Relaxed structures from a DFT study of an O vacancy near the interface of HfO2/SiO2 on Si(001)

They can include metastable forms and reference structures, such as a clean host or a free molecule. Learned potentials proposed many of the starting structures, and made any amorphous part.

A periodic cell (H8Hf66O259Si244), relaxed in HSE06:
577
Lattice="10.8885 10.8885 0 -10.8885 10.8885 0 1.0762 -0.3654 37.9438" pbc="T T T"
O -2.558 8.12 0.207
O -8.023 13.616 0.15
O 2.863 13.621 0.157
O -2.55 19.009 0.213
Si 2.034 7.082 0.292
Si -1.411 9.269 0.252
Si -6.85 14.745 0.281
Si 4.044 14.74 0.289
Si -1.407 20.161 0.266
Si 1.605 1.733 0.418
Si -6.772 9.394 0.425
Si 4.135 9.422 0.435
Si 1.608 12.622 0.433
Si 2.021 17.944 0.374
Si -3.674 6.979 0.492
Si -3.667 17.87 0.507
Si -1.701 3.576 0.612
Si -3.373 12.69 0.579
Si 7.518 12.685 0.579
Si -1.7 14.467 0.622
Si 0.271 8.15 1.512
Si 0.259 19.04 1.546
Si -8.049 10.948 1.619
Si 2.844 10.955 1.635
Si 3.024 5.487 1.675
Si -5.242 8.198 1.743
Si 5.649 8.203 1.749
Si -2.393 10.907 1.706
Si 8.498 10.909 1.716
Si -5.209 13.677 1.657
Si 5.685 13.673 1.66
Si 3.04 16.353 1.717
Si -2.565 5.392 1.793
Si -2.565 16.28 1.807
Si 0.112 2.77 1.851
Si 0.111 13.658 1.861
Si 1.573 4.178 3.045
Si -1.08 6.804 2.974
Si -9.348 9.54 2.995
Si 1.536 9.534 2.986
Si -3.842 9.578 3.039
Si 7.048 9.578 3.047
Si -6.607 12.274 2.973
Si 4.285 12.279 2.985
Si -1.087 17.689 2.996
Si -6.535 6.807 3.122
Si 4.342 6.804 3.107
Si 1.572 15.054 3.068
Si -1.092 1.301 3.188
Si -3.951 4.116 3.152
Si -1.097 12.183 3.188
Si -3.957 15.001 3.155
Si -2.529 2.715 4.429
Si 0.224 5.498 4.424
Si -7.966 8.196 4.379
Si -2.467 8.169 4.353
Si 2.92 8.195 4.373
Si -5.248 10.921 4.375
Si 5.642 10.923 4.382
Si -7.953 13.642 4.361
Si -2.532 13.601 4.429
Si 2.939 13.637 4.378
Si 0.224 16.383 4.438
Si -2.472 19.059 4.367
Si -5.234 5.473 4.529
Si 5.645 5.476 4.522
Si -10.621 10.842 4.489
Si 0.267 10.837 4.484
Si 4.293 9.548 5.749
Si -1.145 4.1 5.758
Si 4.258 4.089 5.79
Si -3.817 6.843 5.789
Si 7.062 6.841 5.791
Si 1.576 6.851 5.767
Si -1.143 9.501 5.783
Si -6.593 9.55 5.75
Si -9.272 12.271 5.772
Si -3.899 12.257 5.771
Si 1.614 12.263 5.777
Si 6.993 12.26 5.773
Si -1.148 14.984 5.763
Si 4.262 14.979 5.797
Si 1.579 17.741 5.774
Si -1.142 20.393 5.788
Si 0.222 2.736 7.118
Si 2.916 5.479 7.123
Si -5.216 8.197 7.123
Si 5.668 8.197 7.125
Si -7.928 10.915 7.146
Si -2.517 10.89 7.101
Si 2.96 10.91 7.148
Si 8.372 10.892 7.104
Si -5.245 13.624 7.127
Si 0.221 13.62 7.12
Si 5.646 13.624 7.131
Si 2.919 16.368 7.127
Si -2.486 5.455 7.151
Si 0.215 8.163 7.152
Si -2.491 16.342 7.151
Si 0.215 19.053 7.156
Si -1.164 1.369 8.461
Si -3.88 4.09 8.485
Si 1.567 4.121 8.476
Si -6.584 6.817 8.478
Si -1.137 6.812 8.524
Si 4.301 6.815 8.477
Si -9.309 9.538 8.485
Si 1.578 9.534 8.485
Si -3.853 9.552 8.488
Si 7.034 9.553 8.488
Si -6.567 12.274 8.511
Si -1.166 12.255 8.461
Si 4.321 12.272 8.511
Si -3.883 14.976 8.484
Si 1.568 15.008 8.476
Si -1.139 17.701 8.522
Si 2.959 2.79 9.823
Si -5.233 5.452 9.848
Si 5.653 5.451 9.847
Si -7.928 8.188 9.844
Si 2.958 8.186 9.845
Si 0.175 10.873 9.814
Si 11.064 10.875 9.814
Si -2.535 13.601 9.839
Si 8.355 13.602 9.841
Si 2.959 13.678 9.823
Si 0.217 5.447 9.872
Si -2.515 8.182 9.864
Si 8.372 8.183 9.864
Si -5.188 10.918 9.855
Si 5.7 10.917 9.856
Si 0.216 16.335 9.87
Si 1.568 1.385 11.058
Si 1.567 12.272 11.057
Si -1.197 4.09 11.181
Si -3.895 6.823 11.205
Si 1.591 6.826 11.204
Si 6.993 6.822 11.203
Si -6.526 9.54 11.184
Si -1.177 9.543 11.25
Si 4.362 9.539 11.184
Si 9.711 9.544 11.248
Si -1.198 14.978 11.179
Si 1.591 17.715 11.2
Si 4.32 4.111 11.256
Si -3.856 12.252 11.272
Si 7.033 12.252 11.272
Si 4.321 15 11.255
Si 0.179 2.659 12.416
Si -7.915 10.979 12.386
Si 2.973 10.978 12.385
Si 0.178 13.547 12.415
Si -2.546 5.469 12.557
Si 2.97 5.522 12.592
Si -5.201 8.186 12.619
Si 0.224 8.178 12.563
Si 5.687 8.185 12.619
Si -5.208 13.623 12.642
Si 5.681 13.624 12.642
Si -2.546 16.357 12.555
Si 2.97 16.411 12.59
Si 0.225 19.066 12.561
Si -2.553 10.854 12.682
Si 8.335 10.854 12.681
Si 1.534 4.048 13.691
Si -9.216 9.609 13.725
Si 1.673 9.609 13.725
Si 1.534 14.937 13.688
Si -1.155 6.821 13.914
Si -6.606 12.209 13.913
Si -1.098 12.216 13.908
Si 4.282 12.208 13.912
Si 9.791 12.215 13.909
Si -1.155 17.71 13.912
Si -6.632 6.928 14.033
Si 4.257 6.927 14.035
Si -3.872 15.018 14.004
Si 7.016 15.017 14.006
Si -3.879 9.484 14.137
Si 7.009 9.484 14.135
Si 0.046 5.183 15.049
Si 2.622 13.413 15.049
Si 0.047 16.072 15.047
Si 0.565 0.189 15.143
Si 2.622 2.523 15.051
Si 0.566 11.078 15.143
Si -2.162 2.971 15.167
Si -7.606 8.783 15.201
Si 3.283 8.784 15.201
Si -5.787 10.408 15.214
Si 5.102 10.408 15.213
Si -2.162 13.862 15.165
Si -5.031 5.772 15.298
Si 5.859 5.771 15.298
Si -2.644 7.849 15.452
Si 8.245 7.849 15.45
O 1.566 1.398 15.583
O -1.048 4.087 15.647
O 1.565 12.288 15.582
O -1.047 14.976 15.646
O -3.824 6.77 15.752
O 7.066 6.769 15.752
H 0.829 5.805 16.138
H 0.83 16.694 16.136
O 3.041 3.334 16.394
O 3.041 14.224 16.392
O 0.323 10.256 16.544
O -2.721 13.094 16.494
O 8.17 13.091 16.497
O 0.322 21.144 16.544
H -5.508 10.834 16.615
H 5.381 10.835 16.614
O 5.131 5.399 16.707
O 2.501 8.666 16.67
O 5.128 16.292 16.706
O 2.501 19.555 16.671
O -1.975 8.104 16.939
O -1.975 18.992 16.938
Si 1.294 9.374 17.516
Si 1.293 20.262 17.517
Si 2.579 3.396 17.941
Si 2.579 14.285 17.939
O -4.425 14.425 17.902
O 6.464 14.429 17.893
O -0.849 5.934 17.986
Si -3.029 13.612 17.994
Si 7.857 13.613 17.994
O -0.849 16.822 17.983
O 1.062 4 18.07
Si 5.311 4.646 18.114
O 1.063 14.889 18.07
Si 5.311 15.536 18.111
Si -1.093 7.523 18.182
O 0.344 8.262 18.203
Si -1.094 18.41 18.181
O 0.343 19.15 18.203
O -1.675 3.496 18.475
O -1.673 14.384 18.473
O 3.819 4.22 18.614
Si -0.395 4.511 18.635
O -8.232 12.805 18.56
O 2.657 12.805 18.557
O 3.82 15.108 18.613
Si -0.394 15.4 18.634
O -8.92 10.275 18.678
O 1.97 10.275 18.677
O -3.411 12.391 18.954
O 7.468 12.397 18.959
O -4.949 5.567 19.288
O 5.939 5.568 19.289
Si -8.832 11.662 19.511
Si 2.059 11.662 19.508
O -1.861 7.768 19.619
O -1.865 18.652 19.617
O 0.551 1.271 19.883
O 0.554 12.16 19.883
O -4.228 10.086 19.97
O 6.655 10.089 19.974
O -0.187 4.742 20.208
Si -3.359 11.443 20.246
Si 7.524 11.446 20.249
O -0.187 15.632 20.207
O -1.768 11.148 20.455
O 9.116 11.152 20.452
Si -4.519 5.194 20.805
Si -4.519 16.084 20.806
O -7.967 11.497 20.859
O 2.925 11.497 20.855
Si -0.507 1.039 21.053
O -3.079 4.542 21.093
Si -0.503 11.926 21.055
O -3.079 15.431 21.094
Si -1.696 7.997 21.219
Si -1.697 18.884 21.216
Hf -4.9 8.807 21.291
Hf 5.987 8.808 21.296
O -5.626 15.063 21.441
O 5.263 15.061 21.438
O -4.528 6.668 21.501
O 6.361 6.669 21.502
O -0.541 8.956 21.627
O -3.826 12.11 21.631
O 7.058 12.111 21.636
O -0.54 19.843 21.616
O 3.237 5.778 21.676
O 3.238 16.666 21.671
Hf -1.185 4.474 21.822
Hf -1.184 15.362 21.822
O -0.863 2.423 21.895
O -6.744 8.245 21.884
O 4.144 8.245 21.885
O -0.86 13.311 21.895
O -3.047 8.564 22.03
O 7.843 8.564 22.03
O -1.583 6.583 22.062
O -1.582 17.472 22.063
O 2.837 3.168 22.178
Si 3.874 4.388 22.201
O 1.55 7.723 22.159
O 2.838 14.055 22.173
Si 3.873 15.275 22.196
O 1.549 18.61 22.152
O 0.149 0.291 22.334
O 0.156 11.18 22.335
Si 3.009 7.207 22.378
Si 3.009 18.095 22.373
O -5.478 10.269 22.573
O 5.408 10.27 22.579
Hf -7.765 11.942 22.773
Hf 3.125 11.942 22.768
Hf 0.693 9.252 23.137
Hf 0.69 20.138 23.13
O 0.376 4.819 23.15
O 0.378 15.703 23.151
Hf -3.322 6.644 23.321
O -8.301 9.976 23.28
O 2.591 9.98 23.285
Hf -3.321 17.533 23.322
Hf 6.568 11.75 23.525
Hf -4.319 11.751 23.52
O -6.008 12.837 23.57
O 4.875 12.833 23.579
O 1.573 1.835 23.722
O 1.579 12.723 23.725
O -4.43 5.02 23.828
O -4.428 15.912 23.832
Hf -0.463 1.557 23.949
O 3.83 4.617 23.855
O -2.045 4.879 23.946
Hf -0.459 12.447 23.95
O 3.828 15.506 23.851
O -2.044 15.765 23.944
O -5.017 7.619 24.046
O 5.872 7.62 24.048
O -2.49 12.885 24.003
O 8.394 12.886 24.004
O 3.34 18.115 24.045
O 3.341 7.228 24.051
Hf -6.452 9.208 24.123
Hf 4.436 9.209 24.133
Hf 1.831 3.844 24.178
Hf 1.835 14.733 24.18
Hf -0.475 6.048 24.728
O 0.564 7.845 24.669
O -0.252 10.629 24.74
O 10.628 10.626 24.735
Hf -0.474 16.933 24.729
O 0.563 18.729 24.66
O -2.173 7.452 24.779
O -2.173 18.335 24.784
O -4.677 10.169 24.891
O 6.215 10.166 24.895
Hf 5.033 5.932 24.997
Hf -3.398 14.509 25.018
Hf 7.489 14.51 25.018
Hf 5.032 16.819 24.992
O -7.185 11.233 25.067
O 3.706 11.226 25.087
O 0.103 3.075 25.26
O 0.107 13.962 25.264
O 1.363 5.497 25.457
O -4.324 12.58 25.524
O 6.563 12.577 25.53
O 1.365 16.385 25.456
Hf -6.362 13.091 25.704
Hf 4.525 13.084 25.715
O 2.702 3.018 25.892
O 2.704 13.907 25.897
O -5.313 14.909 25.936
O 5.573 14.907 25.935
Hf 2.148 7.325 26.018
O -7.189 8.787 26.023
O 3.701 8.783 26.034
Hf 2.148 18.217 26.009
O -4.202 6.278 26.331
O 6.685 6.284 26.339
O 3.744 6.034 26.514
O -2.286 9.781 26.52
O 8.603 9.77 26.523
O 3.744 16.925 26.509
O -1.118 6.005 26.603
O -1.111 16.894 26.607
Hf -2.6 7.592 26.779
Hf 8.296 7.585 26.785
Hf -0.366 10.437 26.795
Hf 10.521 10.439 26.79
Hf -4.069 10.659 26.751
Hf 6.825 10.654 26.753
O 1.447 0.783 26.858
O -2.916 3.762 26.916
O 1.278 9.13 26.884
Hf -7.876 10.483 26.909
Hf 3.016 10.476 26.927
O 1.455 11.669 26.872
O -2.914 14.653 26.915
O 1.272 20.02 26.872
O 9.916 12.353 27.047
O -0.962 12.353 27.055
Hf 0.925 2.72 27.16
Hf 0.928 13.607 27.164
O -6.206 11.801 27.346
O 4.685 11.796 27.362
O -4.393 8.838 27.558
O 6.493 8.841 27.574
Hf -4.392 4.926 27.898
Hf -4.386 15.818 27.903
O -0.924 7.942 28.015
O -0.92 18.826 28.026
O 1.933 6.907 28.073
O 1.935 17.8 28.065
O -0.515 3.92 28.203
O -3.638 12.041 28.182
O 7.249 12.03 28.19
O -0.511 14.81 28.207
O 2.231 3.79 28.319
O 2.227 14.685 28.325
Hf -2.026 13.396 28.387
Hf 8.86 13.393 28.386
Hf 3.371 5.473 28.502
O -2.879 6.184 28.546
O -5.988 14.583 28.475
O 4.893 14.574 28.472
Hf 3.367 16.368 28.495
O -2.869 17.069 28.551
Hf -0.948 5.864 28.741
O -5.683 6.408 28.845
Hf -0.936 16.755 28.752
O 5.206 6.414 28.857
O -8.12 9.724 28.869
O 2.772 9.716 28.896
O -0.273 10.332 28.875
O 10.612 10.333 28.87
Hf 0.82 8.511 28.98
Hf 0.827 19.407 28.975
Hf -5.305 12.778 29.205
Hf 5.581 12.775 29.204
O 0.909 1.873 29.358
Hf -5.135 8.35 29.385
Hf 5.76 8.351 29.398
O 0.919 12.761 29.378
O -3.598 14.366 29.416
O 7.279 14.355 29.411
O -5.496 10.5 29.651
O 5.385 10.484 29.676
O -7.172 12.406 29.895
O 3.715 12.397 29.91
O 0.156 6.937 30.108
O 0.182 17.829 30.11
Hf 2.343 2.976 30.201
Hf 2.352 13.873 30.207
O -1.628 12.766 30.271
O 9.254 12.761 30.271
O 2.886 5.103 30.381
O -3.53 8.236 30.377
O 7.374 8.23 30.372
O 2.896 15.998 30.382
Hf -7.294 10.377 30.525
Hf 3.592 10.377 30.55
Hf -0.006 11.376 30.588
Hf 10.885 11.38 30.585
O -1.375 4.645 30.755
O -1.348 15.54 30.771
O -6.483 8.496 30.895
O 4.408 8.481 30.937
O 0.891 9.349 30.889
O 0.91 20.255 30.88
O -5.049 13.396 31.245
O 5.842 13.373 31.249
Hf -2.97 14.141 31.405
Hf 7.907 14.128 31.404
O 1.938 0.852 31.605
O 1.941 11.698 31.626
O 1.03 3.679 31.657
O 1.064 14.576 31.672
Si -3.198 8.42 31.944
Si 7.733 8.421 31.934
Si -0.337 4.491 31.968
Si -0.302 15.387 31.982
O 3.49 3.386 32.07
O -3.828 4.922 32.096
Hf 0.236 7.868 32.144
O 3.505 14.269 32.07
O -3.818 15.819 32.107
Hf 0.292 18.757 32.142
O -1.744 7.845 32.194
O -1.694 18.752 32.175
O 2.383 7.195 32.262
O -3.44 9.96 32.34
O 7.486 9.964 32.315
O -1.025 10.983 32.273
O 9.89 11.007 32.29
O 2.41 18.103 32.26
Hf 2.454 5.152 32.476
Si -6.073 13.49 32.515
Si 4.818 13.469 32.519
Hf 2.527 16.078 32.47
O 0.325 5.811 32.607
O -3.077 12.605 32.632
O 7.811 12.6 32.642
O 0.363 16.705 32.618
O -7.685 9.842 32.7
O -4.4 7.595 32.758
O 6.55 7.6 32.764
O 3.203 9.809 32.769
Hf 4.027 7.909 32.926
Si -2.487 11.145 32.934
Si 8.419 11.146 32.935
O -6.646 12.007 32.872
O 4.238 11.986 32.874
O 4.764 5.992 33.028
Hf -6.822 7.962 32.962
Si 2.732 11.338 33.023
Si -8.154 11.364 32.996
O 4.729 16.839 32.958
O -1.128 3.592 33.091
Si -4.512 5.943 33.106
Si 6.417 5.964 33.126
O -1.101 14.487 33.102
O 0.272 8.738 33.915
O -5.467 14.193 33.85
O 5.424 14.174 33.855
O 0.309 19.606 33.934
O 1.919 0.783 34.316
O 1.915 11.664 34.337
O 2.446 5.215 34.401
O 2.446 16.108 34.428
O -3.693 5.856 34.511
O -3.664 16.738 34.53
O -2.622 10.971 34.556
O 8.266 10.957 34.556
Si -0.903 3.435 34.75
Si -0.89 14.328 34.759
O 3.434 18.519 34.818
O 0.619 2.876 35.09
O 0.629 13.767 35.108
O -1.605 7.454 35.25
O 3.487 2.522 35.339
O -1.262 4.903 35.304
Si 2.564 6.603 35.307
O -2.091 13.403 35.273
O 3.489 13.404 35.346
O 8.796 13.389 35.272
O -1.232 15.8 35.318
O -1.604 18.354 35.262
Si -0.11 8.136 35.359
Si -5.78 13.678 35.38
Si 5.113 13.666 35.388
Si 2.462 17.36 35.446
Si -0.115 19.036 35.373
Si 1.955 1.95 35.454
Si -2.396 6.065 35.483
O 6.204 12.448 35.531
O -4.684 12.462 35.519
Si 1.958 12.832 35.47
Si -2.375 16.953 35.502
Si -3.073 12.141 35.571
Si 7.817 12.127 35.574
O 0.995 7.019 35.685
O 0.961 17.892 35.74
O -0.08 9.221 36.602
O -5.448 14.679 36.622
O 5.439 14.675 36.626
O -0.07 20.115 36.615
O 2.942 5.981 36.811
O 1.872 1.256 36.914
O 1.877 12.138 36.929
O 2.887 16.795 36.909
O -3.026 6.011 36.978
O -3.008 16.894 36.993
O -2.738 11.69 37.073
O 8.154 11.676 37.076
H -0.147 3.632 37.225
H -5.051 9.601 37.158
H 5.872 9.648 37.184
H -0.143 14.526 37.237
O -6.781 7.9 37.898
O 4.124 7.948 37.874
